Relaxed structures from a DFT study of anatase TiO2 with 1 La for Ti and 1 F for O in 16 formula units; lowest arrangement found, stress-free

They can include metastable forms, forms that only their symmetry keeps from distorting, and reference structures, such as a clean host or a free molecule. Many lattices were held, and may come from another functional. Learned potentials proposed many of the starting structures, and made any amorphous part.

A crystal, started in the anatase structure (1 F, 1 La, 31 O and 15 Ti atoms), loosely relaxed in PBEsol with the lattice free:
48
Lattice="7.5477 -0.004 -0.0074 -0.004 7.5877 0.0117 -0.0138 0.0141 9.9332" pbc="T T T"
O 3.797 5.762 0.294
O 7.428 5.757 0.297
O 3.691 1.973 0.44
O 0.024 1.974 0.453
O 3.746 0.096 1.965
O 7.518 0.092 1.973
O 3.751 3.842 1.971
O 7.507 3.838 1.98
F 1.831 5.758 2.04
Ti 3.767 5.762 2.189
Ti 7.423 5.755 2.201
Ti 3.755 1.97 2.47
Ti 7.534 1.964 2.483
O 5.602 5.763 2.545
O 1.889 1.971 2.953
O 5.643 1.956 2.983
O 0.276 5.768 4.12
O 3.342 5.765 4.102
O 0.017 1.963 4.481
O 3.767 1.972 4.521
La 5.558 5.758 4.91
Ti 1.867 1.971 4.985
Ti 5.646 1.961 5.026
Ti 1.807 5.768 5.095
O 1.871 0.09 5.479
O 1.864 3.855 5.483
O 5.827 0.236 5.645
O 5.838 3.687 5.624
O 1.851 1.971 7.017
O 1.78 5.766 7.028
O 5.453 1.959 7.221
O 5.573 5.772 7.283
Ti 1.843 0.099 7.481
Ti 1.836 3.838 7.481
Ti 5.614 3.724 7.571
Ti 5.624 7.583 7.592
O 3.693 0.062 7.93
O 7.523 0.127 7.943
O 7.516 3.804 7.941
O 3.692 3.888 7.926
O 1.839 0.088 9.5
O 5.614 0.173 9.543
O 5.61 3.767 9.54
O 1.836 3.882 9.498
Ti 3.717 0.145 9.896
Ti 7.514 0.145 9.91
Ti 3.714 3.849 9.895
Ti 7.507 3.841 9.905

A crystal, started in the anatase structure (LaTi15O31F), relaxed in PBEsol with the lattice free:
{"group": "Pm", "cell": {"a": 7.559, "b": 7.565, "c": 10.003, "beta": 90.26}, "sites": [["F", "1b", 0.2488, 0.5, 0.787], ["La", "1a", 0.2473, 0, 0.5011], ["O", "1a", 0.0011, 0, 0.0362], ["O", "1a", 0.2506, 0, 0.2706], ["O", "1a", 0.2508, 0, 0.7409], ["O", "1a", 0.4981, 0, 0.0366], ["O", "1a", 0.5344, 0, 0.4285], ["O", "1a", 0.745, 0, 0.233], ["O", "1a", 0.7479, 0, 0.7089], ["O", "1a", 0.9592, 0, 0.4321], ["O", "1b", 0.249, 0.5, 0.2967], ["O", "1b", 0.5024, 0.5, 0.4501], ["O", "1b", 0.5052, 0.5, 0.0454], ["O", "1b", 0.749, 0.5, 0.2974], ["O", "1b", 0.7509, 0.5, 0.7098], ["O", "1b", 0.9966, 0.5, 0.4506], ["O", "1b", 0.9986, 0.5, 0.0461], ["O", "2c", 0.2501, 0.2937, 0.585], ["O", "2c", 0.2511, 0.2486, 0.9683], ["O", "2c", 0.4977, 0.2549, 0.2005], ["O", "2c", 0.5028, 0.2516, 0.8035], ["O", "2c", 0.7482, 0.2541, 0.5555], ["O", "2c", 0.7514, 0.2526, 0.9581], ["O", "2c", 0.9979, 0.2497, 0.8032], ["O", "2c", 0.9992, 0.2543, 0.2012], ["Ti", "1a", 0.488, 0, 0.2327], ["Ti", "1a", 0.7466, 0, 0.5162], ["Ti", "1a", 0.9732, 0, 0.2336], ["Ti", "1b", 0.2496, 0.5, 0.4892], ["Ti", "1b", 0.5027, 0.5, 0.2474], ["Ti", "1b", 0.7496, 0.5, 0.5021], ["Ti", "1b", 0.9946, 0.5, 0.2471], ["Ti", "2c", 0.2501, 0.2418, 0.7772], ["Ti", "2c", 0.5067, 0.252, 0.0042], ["Ti", "2c", 0.7504, 0.2547, 0.7573], ["Ti", "2c", 0.9995, 0.2509, 0.0052]]}

A crystal, started in the anatase structure (LaTi15O31F), relaxed in r2SCAN+rVV10 with the lattice free:
{"group": "Pm", "cell": {"a": 7.568, "b": 7.572, "c": 9.996, "beta": 90.25}, "sites": [["F", "1b", 0.2484, 0.5, 0.7883], ["La", "1a", 0.2462, 0, 0.5009], ["O", "1a", 0.0012, 0, 0.0357], ["O", "1a", 0.2503, 0, 0.2691], ["O", "1a", 0.2518, 0, 0.7422], ["O", "1a", 0.4977, 0, 0.036], ["O", "1a", 0.5343, 0, 0.4284], ["O", "1a", 0.7446, 0, 0.2315], ["O", "1a", 0.7476, 0, 0.7095], ["O", "1a", 0.9576, 0, 0.4316], ["O", "1b", 0.2489, 0.5, 0.2963], ["O", "1b", 0.5024, 0.5, 0.4503], ["O", "1b", 0.5054, 0.5, 0.0451], ["O", "1b", 0.7489, 0.5, 0.2969], ["O", "1b", 0.7518, 0.5, 0.7103], ["O", "1b", 0.9966, 0.5, 0.4508], ["O", "1b", 0.9989, 0.5, 0.0457], ["O", "2c", 0.2502, 0.2943, 0.5853], ["O", "2c", 0.2513, 0.2485, 0.9687], ["O", "2c", 0.4978, 0.2549, 0.2007], ["O", "2c", 0.503, 0.2529, 0.8034], ["O", "2c", 0.7479, 0.2541, 0.5554], ["O", "2c", 0.7516, 0.2524, 0.9585], ["O", "2c", 0.9983, 0.2499, 0.8029], ["O", "2c", 0.9988, 0.2543, 0.2014], ["Ti", "1a", 0.4877, 0, 0.2323], ["Ti", "1a", 0.7458, 0, 0.5163], ["Ti", "1a", 0.9723, 0, 0.2331], ["Ti", "1b", 0.2496, 0.5, 0.4893], ["Ti", "1b", 0.5026, 0.5, 0.2474], ["Ti", "1b", 0.7496, 0.5, 0.5021], ["Ti", "1b", 0.9945, 0.5, 0.2471], ["Ti", "2c", 0.2507, 0.242, 0.7775], ["Ti", "2c", 0.5071, 0.2521, 0.0042], ["Ti", "2c", 0.7508, 0.2548, 0.7574], ["Ti", "2c", 0.9999, 0.251, 0.0051]]}

A crystal, started in the anatase structure (LaTi15O31F), relaxed in LDA with the lattice free:
{"group": "Pm", "cell": {"a": 7.5, "b": 7.505, "c": 9.917, "beta": 90.24}, "sites": [["F", "1b", 0.2485, 0.5, 0.788], ["La", "1a", 0.2469, 0, 0.5016], ["O", "1a", 0.0009, 0, 0.0359], ["O", "1a", 0.2491, 0, 0.27], ["O", "1a", 0.2511, 0, 0.7418], ["O", "1a", 0.4985, 0, 0.036], ["O", "1a", 0.5332, 0, 0.4284], ["O", "1a", 0.7447, 0, 0.2341], ["O", "1a", 0.7478, 0, 0.7089], ["O", "1a", 0.9597, 0, 0.4318], ["O", "1b", 0.249, 0.5, 0.2959], ["O", "1b", 0.5022, 0.5, 0.4504], ["O", "1b", 0.5058, 0.5, 0.0454], ["O", "1b", 0.749, 0.5, 0.2973], ["O", "1b", 0.7513, 0.5, 0.7092], ["O", "1b", 0.9969, 0.5, 0.4508], ["O", "1b", 0.998, 0.5, 0.0459], ["O", "2c", 0.2501, 0.2939, 0.5855], ["O", "2c", 0.2512, 0.2491, 0.9691], ["O", "2c", 0.4974, 0.2547, 0.2008], ["O", "2c", 0.5029, 0.2524, 0.8032], ["O", "2c", 0.748, 0.2537, 0.5548], ["O", "2c", 0.7514, 0.2522, 0.958], ["O", "2c", 0.998, 0.2499, 0.803], ["O", "2c", 0.9993, 0.2542, 0.2015], ["Ti", "1a", 0.4892, 0, 0.2327], ["Ti", "1a", 0.7463, 0, 0.5155], ["Ti", "1a", 0.9754, 0, 0.2337], ["Ti", "1b", 0.2497, 0.5, 0.4888], ["Ti", "1b", 0.5027, 0.5, 0.2473], ["Ti", "1b", 0.7496, 0.5, 0.5021], ["Ti", "1b", 0.9948, 0.5, 0.247], ["Ti", "2c", 0.2503, 0.2423, 0.7773], ["Ti", "2c", 0.5063, 0.2519, 0.0042], ["Ti", "2c", 0.7505, 0.2544, 0.7571], ["Ti", "2c", 0.9993, 0.251, 0.005]]}

A crystal, started in the anatase structure (LaTi15O31F), loosely relaxed in PBEsol with the lattice free:
{"group": "Pm", "cell": {"a": 7.553, "b": 7.617, "c": 9.953, "beta": 90.28}, "sites": [["F", "1b", 0.4984, 0.5, 0.7595], ["La", "1b", 0.5009, 0.5, 0.0016], ["O", "1a", 0.0003, 0, 0.208], ["O", "1a", 0.2463, 0, 0.0534], ["O", "1a", 0.2468, 0, 0.459], ["O", "1a", 0.5004, 0, 0.2074], ["O", "1a", 0.5014, 0, 0.7191], ["O", "1a", 0.7486, 0, 0.4581], ["O", "1a", 0.753, 0, 0.0528], ["O", "1a", 0.9988, 0, 0.7936], ["O", "1b", 0.0019, 0.5, 0.7953], ["O", "1b", 0.0039, 0.5, 0.2679], ["O", "1b", 0.2154, 0.5, 0.0742], ["O", "1b", 0.2483, 0.5, 0.467], ["O", "1b", 0.4986, 0.5, 0.2324], ["O", "1b", 0.751, 0.5, 0.4673], ["O", "1b", 0.788, 0.5, 0.0702], ["O", "2c", 0.0008, 0.246, 0.9489], ["O", "2c", 0.2473, 0.2551, 0.7013], ["O", "2c", 0.2509, 0.2457, 0.3026], ["O", "2c", 0.4984, 0.2543, 0.5332], ["O", "2c", 0.4988, 0.2103, 0.9236], ["O", "2c", 0.7508, 0.2462, 0.3018], ["O", "2c", 0.7513, 0.2574, 0.7017], ["O", "2c", 0.9981, 0.2437, 0.5455], ["Ti", "1a", 0.2463, 0, 0.2578], ["Ti", "1a", 0.4997, 0, 0.0148], ["Ti", "1a", 0.7551, 0, 0.2581], ["Ti", "1a", 0.9996, 0, 0.0009], ["Ti", "1b", 0.002, 0.5, 0.9876], ["Ti", "1b", 0.2603, 0.5, 0.2708], ["Ti", "1b", 0.7751, 0.5, 0.2694], ["Ti", "2c", 0.2431, 0.2491, 0.4989], ["Ti", "2c", 0.4999, 0.2307, 0.726], ["Ti", "2c", 0.7497, 0.2503, 0.4977], ["Ti", "2c", 0.9993, 0.2461, 0.7474]]}

A crystal, started in the anatase structure (1 F, 1 La, 31 O and 15 Ti atoms), loosely relaxed in PBEsol with the lattice free:
48
Lattice="7.6029 0.0038 0.0218 0.0038 7.5673 0.0099 0.0273 0.0124 9.8876" pbc="T T T"
Ti 3.788 0.006 0.047
Ti 7.589 0.004 0.112
Ti 3.83 3.792 0.177
O 3.78 1.88 0.555
O 3.777 5.702 0.562
O 7.37 1.729 0.699
O 7.381 5.846 0.728
O 3.818 0.006 2.102
O 3.888 3.791 2.098
O 0.076 3.797 2.317
O 0.21 7.565 2.264
Ti 0.027 1.774 2.621
Ti 3.828 1.864 2.563
Ti 0.018 5.621 2.637
Ti 3.824 5.711 2.573
O 5.715 1.837 3.005
O 1.955 1.918 2.981
O 1.958 5.669 2.993
O 5.712 5.738 3.017
O 0.024 1.772 4.58
O 3.825 1.925 4.559
O 3.825 5.676 4.57
O 0.024 5.805 4.591
Ti 1.923 1.881 4.939
Ti 1.923 5.741 4.949
Ti 5.726 1.871 4.955
Ti 5.723 5.75 4.969
O 1.828 3.798 5.26
O 5.834 3.797 5.268
O 1.993 0.019 5.424
O 5.637 0.019 5.436
O 1.857 1.89 6.958
O 5.784 1.886 6.975
O 3.838 3.791 7.021
O 1.867 5.708 6.962
O 5.776 5.711 6.978
Ti 2.092 3.798 7.162
Ti 5.592 3.796 7.172
Ti 1.901 0.017 7.448
Ti 5.715 0.015 7.477
F 0.033 3.801 7.465
O 3.787 0.017 7.921
O 7.613 7.575 7.981
O 2.28 3.803 9.119
O 5.419 3.805 9.127
O 1.893 0.02 9.487
O 5.673 7.581 9.461
La 0.064 3.799 9.839
